Relaxed structures: amorphous Si50Mg36Al14 oxide

A learned potential made each cell by melting and quenching, and DFT then relaxed it at 0 K.

A cell of the glass, with its volume free (Al6Mg14O61Si19), relaxed in r2SCAN+rVV10:
100
Lattice="10.7801 0 0 0 10.7801 0 0 0 10.7801" pbc="T T T"
Mg 8.093 7.846 0.022
Si 8.159 0.391 0.119
O 10.102 7.942 0.127
O 10.552 5.268 0.384
O 1.409 1.207 0.459
Mg 1.724 4.837 0.783
O 9.554 0.436 0.923
O 7.132 1.37 1.023
Mg 10.598 9.631 1.127
O 8.873 3.329 1.211
Mg 5.055 0.886 1.315
Mg 10.57 2.105 1.419
Al 5.182 4.872 1.366
Mg 9.993 6.721 1.707
O 1.758 9.653 1.699
Si 1.96 0.467 1.834
O 5.567 6.467 1.925
O 8.089 7.22 1.889
Si 7.519 2.712 1.967
O 6.208 3.609 1.954
O 0.933 3.591 2.105
O 3.582 4.498 2.123
O 3.348 1.002 2.344
O 1.076 6.233 2.374
O 0.695 0.952 2.819
Si 6.749 7.101 2.781
Mg 1.509 8.134 2.857
O 10.315 8.581 2.855
Si 0.715 4.796 3.133
O 5.654 0.354 3.191
O 8.079 2.505 3.444
O 8.226 10.177 3.386
O 6.275 8.504 3.525
O 9.944 4.9 3.594
Si 3.489 4.392 3.76
Si 6.664 10.114 3.85
O 7.118 6.211 4.133
Si 9.466 9.326 4.063
Mg 3.862 0.853 4.268
O 1.918 4.755 4.274
Si 0.451 1.029 4.457
O 3.839 2.995 4.513
Al 9.108 3.43 4.492
O 4.357 5.533 4.483
O 1.983 8.145 4.63
O 10.453 2.389 4.789
O 10.389 10.446 4.808
Mg 9.174 6.248 4.877
O 8.833 8.185 5.032
O 1.898 0.992 5.152
Al 5.973 5.342 5.192
O 3.965 9.86 5.453
O 6.628 10.044 5.509
O 8.459 4.58 5.647
Mg 2.007 6.315 5.575
Mg 6.953 8.103 5.569
O 6.028 3.72 5.732
Si 2.71 8.912 5.85
O 0.05 6.368 5.897
O 4.856 1.315 5.975
Si 4.674 2.907 6.039
O 5.927 6.62 6.442
O 3.416 7.469 6.399
Al 5.266 10.484 6.623
Mg 1.818 0.653 7.048
O 1.828 9.522 7.007
O 3.898 3.436 7.328
Si 4.736 7.316 7.315
O 8.877 2.601 7.441
Al 8.345 4.253 7.351
Si 10.76 6.239 7.491
O 5.361 8.773 7.601
O 1.597 5.827 7.738
O 9.649 5.241 8.034
O 6.915 4.759 8.245
O 5.439 0.31 8.313
O 10.55 7.651 8.3
O 0.25 1.21 8.421
O 4.086 6.515 8.582
Si 9.58 1.946 8.696
O 2.835 0.688 8.803
Si 2.564 6.086 9.038
Mg 4.3 3.689 9.218
O 8.477 0.995 9.423
Si 4.36 0.692 9.468
Mg 5.913 9.241 9.501
Si 6.722 5.587 9.608
O 6.68 7.22 9.604
Al 1.316 0.489 9.652
Si 0.429 8.119 9.689
O 9.966 3.119 9.803
O 2.726 4.764 9.929
O 1.797 7.23 9.94
O 0.711 9.679 9.902
O 4.58 2.074 10.274
O 5.452 4.903 10.393
O 8.088 5.274 10.485
O 4.613 10.316 10.602
Si 9.364 4.315 10.733
O 7.505 9.711 10.665

A cell of the glass, with its volume free (Al6Mg14O63Si20), relaxed in r2SCAN+rVV10:
103
Lattice="10.8865 0 0 0 10.8865 0 0 0 10.8865" pbc="T T T"
Mg 2.094 9.193 0.042
Mg 5.617 9.766 0.245
Si 10.019 2.94 0.316
O 2.665 5.349 0.377
O 7.052 0.421 0.685
O 2.17 1.211 0.719
O 7.019 8.471 0.731
Si 3.964 4.598 0.89
O 0.388 3.797 0.961
Si 8.523 9.083 0.973
O 3.838 9.467 0.965
Si 10.811 7.151 1.13
O 9.326 7.723 1.146
O 7.277 5.665 1.226
O 0.982 8.327 1.414
O 9.416 2.27 1.682
O 3.635 3.24 1.714
O 4.728 5.649 1.827
Si 3.038 1.787 1.956
O 8.998 10.056 2.209
O 4.245 0.743 2.294
Mg 8.016 1.078 2.294
Si 6.237 5.611 2.434
O 10.792 6.116 2.352
Si 3.985 10.019 2.488
Mg 10.845 2.957 2.956
O 5.289 9.345 3.16
O 2.072 1.829 3.296
O 6.277 4.253 3.37
O 6.358 6.892 3.41
Mg 1.151 8.645 3.355
O 2.618 9.891 3.36
O 1.081 4.335 3.768
Si 0.482 5.799 3.838
Si 9.509 10.236 3.824
O 0.257 10.512 3.879
O 8.405 0.466 4.222
Si 5.615 8.085 4.205
O 1.511 6.96 4.261
Al 1.897 0.385 4.376
O 5.199 2.196 4.631
Si 5.274 3.851 4.599
O 3.814 4.512 4.599
O 9.375 8.854 4.611
O 10.144 2.492 4.712
Mg 2.276 3.33 4.89
O 10.129 5.809 4.907
O 4.216 7.686 4.891
O 6.648 8.613 5.301
O 3.536 0.159 5.402
Mg 2.994 6.212 5.448
O 1.403 1.53 5.787
Si 4.712 1.243 5.873
Al 8.245 8.646 5.931
O 5.921 4.294 6.011
Si 10.689 1.914 6.066
Mg 8.001 0.769 6.213
Mg 3.608 9.031 6.204
Si 9.45 5.948 6.33
O 5.93 0.39 6.507
O 8.352 4.853 6.54
O 1.926 4.401 6.57
O 10.003 0.679 6.831
O 8.94 7.351 6.82
O 3.92 2.157 6.946
Si 7.11 3.957 7.015
O 2.464 7.356 7.031
O 7.724 2.495 7.056
O 1.995 9.816 7.216
O 7.994 9.837 7.199
Mg 2.457 0.786 7.344
O 10.657 3.093 7.309
Si 0.717 4.395 7.613
O 10.563 5.696 7.622
O 4.916 8.807 7.632
Al 6.247 9.889 7.63
Si 1.71 8.431 8.031
Mg 3.188 3.525 8.179
O 4.181 5.24 8.298
O 0.084 8.355 8.385
O 6.671 4.338 8.538
Mg 4.107 7.263 8.527
Mg 9.051 2.67 8.562
Mg 10.018 10.356 8.562
O 2.295 1.803 8.994
Al 10.042 6.96 8.965
O 8.558 0.955 9.128
O 1.365 4.357 9.073
Si 5.431 5.045 9.301
O 2.566 8.165 9.396
O 6.371 10.318 9.378
O 8.485 6.946 9.581
O 5.752 6.551 9.845
O 1.016 10.488 9.845
Si 7.691 0.098 10.105
O 9.166 3.757 10.146
Si 1.384 1.138 10.156
O 10.819 1.843 10.265
O 8.885 9.831 10.449
O 4.908 4.086 10.524
O 0.145 6.416 10.54
Al 1.125 4.906 10.712
Al 7.276 6.812 10.784

A cell of the glass, with its volume free (Al4Mg14O60Si20), relaxed in r2SCAN+rVV10:
98
Lattice="10.849 0 0 0 10.849 0 0 0 10.849" pbc="T T T"
Mg 10.35 2.613 0.037
O 2.012 10.094 0.025
O 8.899 3.896 0.154
O 9.363 1.007 0.278
O 6.058 4.017 0.292
Si 2.633 2.787 0.397
O 1.136 3.439 0.499
O 7.809 6.323 0.577
Si 9.163 5.453 0.692
O 10.335 8.658 0.715
O 4.443 10.146 0.923
O 7.169 0.031 1.012
O 3.604 3.803 1.248
O 2.651 6.355 1.214
Si 2.979 10.701 1.19
O 2.641 1.419 1.293
Mg 0.943 5.262 1.303
Si 5.19 3.942 1.635
Mg 6.19 6.754 1.638
Al 5.856 10.14 1.887
O 9.813 5.37 2.14
Mg 8.903 0.536 2.183
Si 10.48 9.124 2.216
O 0.09 10.787 2.27
O 5.65 2.645 2.468
O 5.233 5.307 2.524
O 6.329 8.542 2.558
O 8.985 9.476 2.784
O 2.533 10.37 2.762
Mg 3.258 5.488 3.105
O 1.262 4.845 3.243
O 0.406 8.083 3.183
Si 1.278 0.48 3.277
O 5.507 0.229 3.388
O 7.9 1.521 3.429
O 1.224 2.068 3.541
Si 6.333 1.678 3.552
Mg 10.305 6.311 3.698
Al 7.727 8.692 3.652
Si 1.636 3.555 4.183
O 3.23 3.709 4.285
O 8.325 7.254 4.396
O 3.079 6.944 4.584
Mg 1.728 8.456 4.69
O 0.931 10.568 4.652
Mg 5.039 9.805 4.94
O 7.223 9.847 4.904
O 5.959 2.301 5.043
Mg 6.835 6.477 5.415
O 5.174 5.478 5.471
O 0.863 3.659 5.637
O 10.506 5.977 5.56
Mg 4.477 3.65 5.744
Si 4.25 6.793 5.688
O 5.38 7.983 5.716
O 3.168 9.586 5.74
O 9.535 0.141 5.966
O 0.072 8.671 6.035
Si 0.133 10.27 6.038
Si 8.033 10.438 6.164
Mg 9.4 7.435 6.258
Si 6.708 2.293 6.535
O 7.944 3.341 6.505
Si 0.255 4.87 6.546
O 7.143 0.748 6.833
O 8.023 6.066 6.84
O 3.66 1.05 6.872
Si 2.767 10.609 6.952
O 1.146 0.027 7.147
O 8.198 9.089 7.103
O 3.335 4.089 7.286
O 3.677 6.752 7.287
O 5.604 2.911 7.458
Si 8.343 4.615 7.452
O 1.294 5.641 7.534
O 9.951 4.381 7.615
Si 2.831 5.425 7.945
Mg 3.904 2.44 8.177
Mg 4.523 8.274 8.313
O 3.089 9.735 8.362
Si 7.841 8.786 8.685
O 6.381 8.098 8.794
O 7.516 4.641 8.87
O 8.922 7.696 9.143
O 0.835 8.39 9.185
O 3.049 5.506 9.547
O 7.996 10.179 9.454
Si 2.179 9.101 9.616
Mg 6.788 6.344 9.723
O 7.283 1.815 9.759
O 3.09 2.377 9.812
O 3.332 7.995 9.972
Al 10.382 7.711 10.12
Al 7.353 3.471 10.189
Si 7.923 0.553 10.506
O 10.454 6.031 10.668
Si 3.538 6.531 10.732
O 5.142 6.568 10.846

A cell of the glass, with its volume free (Al6Mg14O61Si19), relaxed in r2SCAN+rVV10:
100
Lattice="10.6386 0 0 0 10.6386 0 0 0 10.6386" pbc="T T T"
Si 8.601 5.692 0.186
Si 9.665 9.96 0.192
O 8.832 4.105 0.268
O 0.271 8.95 0.284
O 2.06 0.592 0.414
Al 7.626 2.877 0.408
Si 1.893 3.628 0.387
O 4.522 6.104 0.371
O 3.415 3.059 0.547
O 6.063 3.772 0.459
O 1.64 5.159 0.552
O 5.711 8.57 0.599
Mg 1.049 6.969 0.895
O 10.136 0.708 1.135
O 8.342 9.672 1.066
Si 1.038 1.129 1.489
O 8.648 6.592 1.491
O 2.761 8.034 1.477
Al 4.57 7.518 1.589
Mg 7.354 8.082 1.635
O 1.07 2.788 1.66
Mg 4.823 3.171 1.9
O 7.7 2.214 2.091
O 6.024 6.619 2.323
Mg 8.535 0.43 2.439
O 0.407 6.235 2.849
O 4.802 1.547 2.895
O 1.45 0.411 2.955
Mg 0.159 4.056 3.134
O 6.152 4.088 3.139
O 4.559 8.533 3.116
Mg 2.59 8.902 3.236
O 8.881 4.269 3.274
Si 7.609 3.302 3.357
Mg 8.852 6.487 3.444
O 8.017 8.381 3.461
Si 5.974 5.701 3.656
O 0.099 2.316 4.212
O 4.483 5.787 4.231
Si 4.218 1.241 4.315
Si 1.338 1.33 4.344
O 8.768 0.08 4.379
Si 0.842 6.501 4.393
O 2.784 2.1 4.526
Si 4.921 9.143 4.538
O 7.279 5.877 4.582
O 2.23 7.34 4.608
O 6.277 10.012 4.646
O 3.729 10.312 4.573
O 7.461 2.436 4.736
Si 7.827 9.417 4.66
O 0.947 4.975 4.994
O 10.168 7.237 5.041
Mg 9.224 1.779 5.472
O 1.195 0.334 5.57
Al 3.681 6.536 5.618
O 4.956 1.739 5.693
O 4.774 8.068 5.726
O 7.86 8.615 6.093
Al 6.599 2.066 6.254
O 9.288 3.628 6.272
Mg 7.882 5.057 6.318
Mg 3.403 2.852 6.433
Al 0.274 4.153 6.43
O 4.023 4.691 6.502
Al 9.509 8.016 6.512
O 1.463 2.941 6.848
O 10.058 9.658 6.782
O 6.238 6.062 7.012
Si 0.808 10.363 7.019
O 6.416 3.561 7.116
Mg 6.234 7.957 7.141
O 7.677 1.041 7.245
O 2.892 6.824 7.228
Si 5.386 4.785 7.362
O 8.858 6.502 7.369
O 2.044 9.387 7.421
O 0.312 7.54 7.775
O 0.406 4.995 7.944
Si 1.912 7.873 7.946
O 0.744 0.877 8.155
O 3.246 1.974 8.287
Si 1.644 2.222 8.306
Si 10.134 6.205 8.333
O 5.085 7.952 8.744
Si 7.752 0.489 8.819
O 4.932 4.87 8.948
O 6.631 9.929 8.945
Mg 3.768 6.546 9.177
O 9.166 10.447 9.34
O 2.221 7.684 9.511
O 1.23 2.965 9.675
Si 5.39 9.179 9.749
O 7.405 1.675 9.851
O 9.794 6.349 9.894
O 4.125 10.151 9.951
Mg 3.644 1.361 10.11
O 7.13 5.934 10.093
Si 5.712 5.191 10.383
Mg 2.336 9.328 10.619

A cell of the glass, with its volume free (Al6Mg14O61Si19), relaxed in r2SCAN+rVV10:
100
Lattice="10.5543 0 0 0 10.5543 0 0 0 10.5543" pbc="T T T"
O 3.495 4.473 0.072
Si 4.156 0.638 0.244
O 9.324 1.634 0.321
O 9.71 9.6 0.284
Si 10.498 0.488 0.425
Mg 10.552 6.434 0.434
O 1.249 3.009 0.484
O 1.367 7.913 0.725
O 5.71 0.306 0.788
Mg 7.08 6.533 0.765
O 9.225 4.376 0.987
O 3.364 1.399 1.448
O 8.936 7.155 1.502
Si 9.038 8.786 1.483
O 5.549 8.329 1.706
O 3.497 6.622 1.829
O 0.636 0.546 1.876
Si 2.096 7.382 2.049
Mg 1.559 2.224 2.148
O 7.753 9.556 2.096
O 6.122 5.843 2.317
Al 6.045 9.962 2.304
Si 4.995 6.95 2.356
O 1.067 6.078 2.465
Si 9.049 4.103 2.643
O 7.963 2.945 2.695
O 9.853 8.981 2.932
O 0.088 3.657 3.031
Al 3.849 1.094 3.06
O 2.639 3.908 3.249
O 2.257 8.457 3.25
O 4.52 10.104 3.323
Si 1.247 4.757 3.411
Mg 0.897 10.002 3.542
O 4.876 2.479 3.593
O 6.917 0.567 3.655
Al 6.727 2.298 3.701
O 8.756 5.309 3.699
Mg 9.113 7.254 3.666
Al 8.41 10.053 3.792
O 2.369 1.438 3.94
O 4.631 7.362 3.961
Si 3.771 3.467 4.399
Al 3.605 8.999 4.446
O 9.777 0.426 4.549
O 4.553 4.795 4.78
O 7.962 8.721 4.876
O 1.236 5.167 4.954
O 7.016 3.157 5.195
Si 4.786 6.312 5.241
O 10.396 7.436 5.171
O 2.252 10.021 5.198
Mg 7.808 5.116 5.603
Si 2.412 1.09 5.701
O 3.302 2.699 5.762
Si 0.3 6.094 5.895
O 6.248 6.424 5.862
O 4.689 9.091 5.88
Si 9.975 0.831 6.118
O 3.466 6.776 6.067
O 0.906 1.576 6.321
Mg 6.51 8.417 6.286
Mg 9.32 8.544 6.376
O 9.612 5.314 6.538
O 8.867 1.939 6.569
Si 7.385 2.566 6.663
O 3.28 0.718 7.109
O 9.911 10.162 7.112
O 1.204 6.442 7.235
O 6.264 1.74 7.422
O 7.5 4.049 7.395
Al 4.054 9.697 7.406
Si 2.722 6.982 7.489
O 7.928 7.832 7.511
Mg 3.977 2.476 7.9
O 2.743 8.53 7.999
Mg 10.403 5.279 8.421
O 5.495 9.551 8.403
Mg 0.82 1.996 8.489
O 3.457 6.044 8.523
O 2.278 3.273 8.596
O 5.351 4.35 8.83
Si 6.969 4.346 8.895
O 9.93 3.408 9.003
Si 8.198 7.352 9.008
Mg 6.199 0.717 9.07
O 9.752 7.014 9.247
O 7.587 5.766 9.362
O 4.474 1.549 9.527
O 0.934 0.433 9.694
Si 4.384 5.419 9.681
Mg 1.851 9.187 9.802
O 7.497 3.204 9.928
O 1.125 5.337 9.891
Si 2.016 4.001 10.059
O 7.418 8.183 10.15
Mg 5.365 8.587 10.176
O 5.251 6.582 10.316
Si 9.114 3.154 10.369
O 3.585 9.715 10.465
